Relaxed point defects in Te9BiMg3Al5 (P1)

Each is one defect in a periodic cell, named by the atoms that it adds and removes. Nearby atoms may have rearranged, and its site needn't be the most stable one. Unless it was free, the lattice is the bulk crystal's, which may come from another functional.

Br in place of one Te atom (Al15Bi3BrMg9Te26, charge -1), relaxed in r2SCAN+rVV10:
54
Lattice="-3.8235 3.2945 10.3637 8.7806 -7.4707 -0.0021 13.7762 7.3763 0.0437" pbc="T T T"
Te 7.523 -0.062 0.052
Mg 7.505 -2.728 0.906
Mg 15.111 -2.713 0.859
Te 9.009 4.118 0.878
Te 16.464 4.091 0.924
Mg 13.777 4.704 0.932
Br 9.913 -3.46 1.122
Te 11.483 0.795 1.942
Mg 16.394 1.531 1.935
Mg 1.283 1.603 1.884
Mg 8.838 1.584 1.941
Te 3.927 0.725 2.045
Te 19.013 0.608 2.088
Al 3.738 -1.82 2.748
Al 9.956 5.534 2.849
Te 13.733 -3.111 3.17
Te 6.121 -2.812 3.314
Te 12.381 4.566 3.34
Al 12.134 -0.988 3.793
Te -0.181 1.377 4.243
Te 7.318 1.33 4.266
Te 14.917 1.382 4.264
Al 14.416 -1.171 4.923
Bi 9.927 -2.211 5.026
Al 7.377 -1.188 4.999
Al 13.6 6.211 4.973
Bi 16.19 5.285 5.185
Bi 8.445 5.359 5.157
Al 1.24 2.711 6.036
Al 8.746 2.732 6.013
Al 16.358 2.657 6.015
Te 11.193 1.748 6.059
Te 3.723 1.839 6.089
Te 18.832 1.783 6.08
Al 11.186 -0.763 6.992
Al 3.702 -0.621 7.041
Al 9.952 6.751 6.964
Te 6.242 -1.241 7.391
Te 12.497 6.138 7.356
Te 4.958 6.166 7.476
Mg 6.285 -3.972 7.915
Mg 12.521 3.396 7.855
Mg 5.024 3.453 7.953
Te 15.1 2.378 8.32
Te 0.048 2.419 8.367
Te 7.579 2.386 8.374
Te 8.645 6.599 9.247
Te 9.83 -0.871 9.298
Te 2.318 -0.845 9.283
Al 16.225 4.002 10.036
Al 1.222 4.098 10.016
Al 8.778 4.083 9.966
Te 11.253 3.262 10.348
Te 18.715 3.205 10.4

Br in place of one Te atom (Al15Bi3BrMg9Te26, atomic moments summing to 0.4 μB), relaxed in r2SCAN+rVV10:
54
Lattice="-3.8235 3.2945 10.3637 8.7806 -7.4707 -0.0021 13.7762 7.3763 0.0437" pbc="T T T"
Te 7.511 -0.063 0.032
Mg 7.54 -2.732 0.886
Mg 15.097 -2.659 0.876
Te 8.969 4.108 0.88
Te 16.479 4.072 0.922
Mg 13.803 4.718 0.914
Br 9.957 -3.436 1.151
Mg 1.269 1.601 1.862
Mg 8.803 1.572 1.933
Te 11.467 0.832 1.954
Mg 16.381 1.525 1.953
Te 19.009 0.606 2.086
Te 3.913 0.722 2.053
Al 3.744 -1.833 2.747
Al 10.019 5.526 2.787
Te 13.722 -2.958 3.269
Te 6.134 -2.821 3.293
Te 12.42 4.553 3.331
Al 12.031 -0.998 3.746
Te -0.208 1.394 4.224
Te 14.844 1.286 4.269
Te 7.285 1.357 4.258
Al 14.825 -1.27 4.983
Al 7.342 -1.172 4.968
Al 13.602 6.234 4.965
Bi 9.905 -2.185 5.081
Bi 8.662 5.29 5.182
Bi 16.177 5.261 5.175
Te 18.771 1.781 6.037
Al 16.281 2.634 6.026
Al 1.24 2.691 6.018
Al 8.729 2.663 6.046
Te 11.19 1.746 6.084
Te 3.716 1.822 6.066
Al 3.699 -0.641 7.029
Al 9.994 6.796 7.022
Al 11.142 -0.736 7.051
Te 6.245 -1.24 7.373
Te 4.943 6.162 7.386
Te 12.53 6.167 7.367
Mg 6.26 -3.975 7.868
Mg 4.997 3.448 7.932
Mg 12.511 3.43 7.871
Te 0.031 2.434 8.34
Te 15.061 2.36 8.338
Te 7.552 2.385 8.396
Te 2.329 -0.845 9.278
Te 8.615 6.617 9.25
Te 9.827 -0.869 9.356
Al 16.218 4.003 10.024
Al 1.202 4.077 10.024
Al 8.76 4.1 9.964
Te 18.71 3.208 10.368
Te 11.229 3.287 10.351

Br in place of one Te atom (Al30Bi6BrMg18Te53, charge +1), relaxed in r2SCAN+rVV10:
108
Lattice="-11.2144 -3.2316 -10.3914 -4.9956 -14.847 -0.0457 -11.3424 3.326 10.3498" pbc="T T T"
Br -14.895 -13.939 -9.201
Mg -14.881 -16.565 -8.485
Te -13.562 -9.971 -8.38
Al -14.967 -5.05 -7.644
Al -13.667 -12.41 -7.497
Te -12.58 -6.06 -7.121
Te -16.426 -16.686 -6.192
Te -10.179 -9.297 -6.174
Te -17.706 -9.246 -6.159
Al -17.686 -11.775 -5.459
Al -10.136 -11.832 -5.469
Al -11.395 -4.402 -5.451
Bi -16.326 -5.32 -5.259
Bi -15.108 -12.771 -5.208
Bi -8.81 -5.349 -5.25
Al -22.499 -15.363 -4.434
Al -14.974 -15.416 -4.386
Te -13.76 -8.81 -4.368
Al -8.736 -7.978 -4.392
Al -16.245 -7.938 -4.383
Te -15.017 -1.373 -4.351
Te -7.499 -1.416 -4.337
Al -21.324 -11.226 -3.392
Al -13.766 -11.247 -3.355
Al -15.037 -3.831 -3.365
Al -7.514 -3.875 -3.348
Te -11.225 -11.897 -3.072
Te -18.773 -11.849 -3.061
Te -20.003 -4.404 -3.051
Te -12.485 -4.439 -3.053
Te -4.963 -4.466 -3.022
Mg -18.748 -14.586 -2.533
Mg -11.225 -14.624 -2.516
Mg -12.48 -7.171 -2.504
Mg -4.957 -7.195 -2.519
Mg -19.993 -7.134 -2.524
Te -17.439 -8.197 -2.056
Te -9.922 -8.242 -2.057
Te -18.702 -0.757 -2.055
Te -11.189 -0.795 -2.024
Te -3.66 -0.81 -2.017
Te -15.154 -11.458 -1.124
Te -7.58 -11.478 -1.102
Te -22.7 -11.423 -1.129
Te -8.874 -4.069 -1.094
Te -16.406 -4.019 -1.116
Al -15.015 -13.981 -0.404
Al -7.511 -14.007 -0.386
Al -22.53 -13.949 -0.443
Al -8.76 -6.592 -0.386
Al -23.774 -6.503 -0.436
Al -16.273 -6.537 -0.393
Te -20.053 -14.757 -0.067
Te -12.531 -14.789 -0.057
Te -5.005 -14.78 -0.058
Te -21.302 -7.303 -0.05
Te -13.788 -7.351 -0.04
Te -6.242 -7.381 -0.031
Te -11.075 -10.676 0.832
Te -18.591 -10.641 0.832
Mg -21.252 -9.972 0.789
Mg -13.749 -10.009 0.846
Te -19.846 -3.181 0.835
Mg -15 -2.58 0.848
Mg -22.514 -2.522 0.832
Mg -6.284 -10.003 0.856
Te -4.807 -3.255 0.86
Te -12.327 -3.238 0.86
Mg -7.486 -2.602 0.87
Mg -18.703 -13.193 1.86
Mg -11.193 -13.221 1.87
Mg -12.443 -5.787 1.887
Mg -4.974 -5.778 1.916
Mg -19.957 -5.73 1.873
Te -16.069 -14.092 2.015
Te -8.551 -14.112 2.031
Te -23.584 -14.013 1.988
Te -9.797 -6.685 2.039
Te -17.327 -6.635 2.028
Al -17.524 -9.182 2.696
Al -10.02 -9.23 2.707
Al -11.269 -1.796 2.738
Al -18.8 -1.736 2.716
Te -22.681 -10.204 3.199
Te -15.149 -10.196 3.258
Te -7.616 -10.237 3.266
Te -8.882 -2.796 3.277
Te -16.417 -2.736 3.251
Te -20.247 -13.401 4.179
Te -12.734 -13.438 4.186
Te -13.995 -5.992 4.203
Al -13.948 -8.526 4.906
Al -15.214 -1.094 4.925
Al -7.698 -1.128 4.937
Bi -18.898 -9.47 5.076
Bi -11.368 -9.503 5.104
Bi -12.635 -2.069 5.13
Al -18.802 -12.091 5.953
Te -17.589 -5.507 5.981
Te -10.074 -5.541 6.02
Al -12.561 -4.697 5.994
Te -11.327 1.886 6.028
Al -17.603 -7.963 6.956
Al -11.338 -0.572 7.012
Te -15.061 -8.58 7.307
Mg -15.032 -11.314 7.813
Te -13.76 -4.947 8.343
Te -12.713 -0.75 9.269

Br in place of one Te atom (Al15Bi3BrMg9Te26, charge +1), relaxed in HSE06:
54
Lattice="-3.8235 3.2945 10.3637 8.7806 -7.4707 -0.0021 13.7762 7.3763 0.0437" pbc="T T T"
Te 15.043 -0.004 0.031
Mg 15.093 -2.667 0.877
Mg 7.491 -2.618 0.898
Te 8.971 4.121 0.906
Te 16.514 4.097 0.927
Mg 13.847 4.767 0.913
Br 10.088 -3.328 1.272
Te 11.438 0.635 2.032
Mg 1.349 1.504 1.951
Mg 8.818 1.602 1.957
Mg 16.386 1.555 1.972
Te 19.016 0.634 2.105
Te 3.996 0.725 2.057
Al 3.764 -1.829 2.762
Al 10.035 5.56 2.782
Al 11.349 -1.791 2.939
Te 13.677 -2.902 3.285
Te 6.164 -2.82 3.313
Te 12.425 4.566 3.303
Te -0.211 1.399 4.231
Te 14.815 1.314 4.265
Te 7.298 1.371 4.274
Al 14.873 -1.215 4.968
Al 7.332 -1.149 4.972
Al 13.595 6.222 4.97
Bi 9.894 -2.16 5.214
Bi 8.668 5.279 5.169
Bi 16.176 5.261 5.182
Al 16.259 2.632 6.042
Al 1.242 2.666 6.032
Te 3.725 1.833 6.06
Te 11.235 1.808 6.086
Te 18.74 1.773 6.082
Al 8.753 2.661 6.057
Al 3.702 -0.626 7.018
Al 11.229 -0.636 7.06
Al 9.948 6.789 7.057
Te 6.241 -1.235 7.362
Te 4.983 6.195 7.356
Te 12.496 6.179 7.359
Mg 6.264 -3.968 7.868
Mg 5.019 3.473 7.898
Mg 12.526 3.457 7.928
Te 0.035 2.429 8.344
Te 7.564 2.403 8.39
Te 15.082 2.395 8.376
Te 9.867 -0.871 9.308
Te 2.397 -0.821 9.301
Te 8.609 6.602 9.319
Al 1.217 4.078 9.995
Al 8.753 4.082 10.004
Al 16.238 4.031 10.057
Te 4.964 -4.107 10.342
Te 3.716 3.299 10.372

Br in place of one Te atom (Al15Bi3BrMg9Te26, atomic moments summing to 0.4 μB), relaxed in HSE06:
54
Lattice="-3.8235 3.2945 10.3637 8.7806 -7.4707 -0.0021 13.7762 7.3763 0.0437" pbc="T T T"
Te 7.502 -0.049 0.032
Mg 7.533 -2.72 0.884
Mg 15.101 -2.66 0.875
Te 8.973 4.107 0.888
Te 16.485 4.077 0.929
Mg 13.81 4.721 0.914
Br 9.939 -3.451 1.155
Mg 1.273 1.589 1.865
Mg 8.797 1.579 1.939
Te 3.919 0.717 2.048
Te 11.462 0.844 1.953
Mg 16.378 1.531 1.957
Te 19.003 0.602 2.08
Al 3.747 -1.831 2.748
Al 10.021 5.527 2.788
Te 13.737 -2.927 3.282
Te 6.14 -2.808 3.29
Te 12.421 4.556 3.321
Al 12.019 -0.989 3.745
Te -0.199 1.39 4.224
Te 14.822 1.277 4.258
Te 7.281 1.36 4.26
Al 14.84 -1.263 4.994
Al 7.339 -1.165 4.965
Al 13.601 6.23 4.96
Bi 9.899 -2.188 5.099
Bi 16.174 5.245 5.171
Bi 8.667 5.274 5.182
Al 16.274 2.613 6.017
Al 1.243 2.682 6.023
Al 8.741 2.65 6.043
Te 11.205 1.746 6.084
Te 3.72 1.822 6.075
Te 18.77 1.788 6.057
Al 11.141 -0.729 7.044
Al 3.691 -0.642 7.021
Al 9.982 6.797 7.021
Te 6.232 -1.241 7.356
Te 4.928 6.162 7.375
Te 12.516 6.166 7.356
Mg 6.263 -3.969 7.876
Mg 12.515 3.431 7.875
Mg 4.995 3.455 7.936
Te 0.031 2.431 8.339
Te 15.071 2.366 8.338
Te 7.554 2.397 8.379
Te 2.342 -0.852 9.277
Te 9.852 -0.884 9.349
Te 8.623 6.605 9.259
Al 16.22 4.001 10.027
Al 1.197 4.069 10.021
Al 8.76 4.092 9.965
Te 18.705 3.209 10.369
Te 11.227 3.289 10.356

Br in place of one Te atom (Al15Bi3BrMg9Te26, charge -1), relaxed in HSE06:
54
Lattice="-3.8235 3.2945 10.3637 8.7806 -7.4707 -0.0021 13.7762 7.3763 0.0437" pbc="T T T"
Te 7.511 -0.045 0.05
Mg 7.504 -2.714 0.903
Mg 15.116 -2.714 0.864
Te 9.013 4.116 0.886
Te 16.47 4.094 0.933
Mg 13.784 4.705 0.929
Br 9.904 -3.468 1.127
Te 11.469 0.8 1.929
Mg 16.389 1.534 1.94
Mg 1.286 1.594 1.884
Mg 8.829 1.592 1.947
Te 19.003 0.6 2.084
Te 3.932 0.729 2.051
Al 3.747 -1.815 2.746
Al 9.961 5.53 2.852
Te 13.751 -3.099 3.186
Te 6.13 -2.802 3.313
Te 12.388 4.567 3.332
Al 12.136 -0.976 3.788
Te -0.174 1.374 4.242
Te 7.305 1.337 4.263
Te 14.898 1.374 4.259
Al 14.413 -1.167 4.934
Bi 9.93 -2.212 5.041
Al 7.381 -1.178 4.991
Al 13.598 6.21 4.971
Bi 8.444 5.346 5.156
Bi 16.189 5.272 5.177
Al 16.35 2.642 6.011
Al 1.243 2.704 6.038
Al 8.752 2.72 6.005
Te 11.203 1.748 6.067
Te 3.727 1.842 6.094
Te 18.829 1.787 6.096
Al 11.187 -0.758 6.99
Al 3.695 -0.619 7.031
Al 9.943 6.75 6.96
Te 12.487 6.142 7.349
Te 6.229 -1.246 7.369
Te 4.946 6.166 7.477
Mg 6.289 -3.969 7.921
Mg 12.522 3.402 7.861
Mg 5.022 3.459 7.957
Te 15.105 2.381 8.319
Te 0.051 2.417 8.362
Te 7.582 2.403 8.355
Te 2.336 -0.854 9.283
Te 9.857 -0.889 9.297
Te 8.653 6.585 9.251
Al 16.221 3.999 10.039
Al 1.213 4.088 10.017
Al 8.778 4.077 9.966
Te 18.705 3.206 10.397
Te 11.25 3.262 10.351
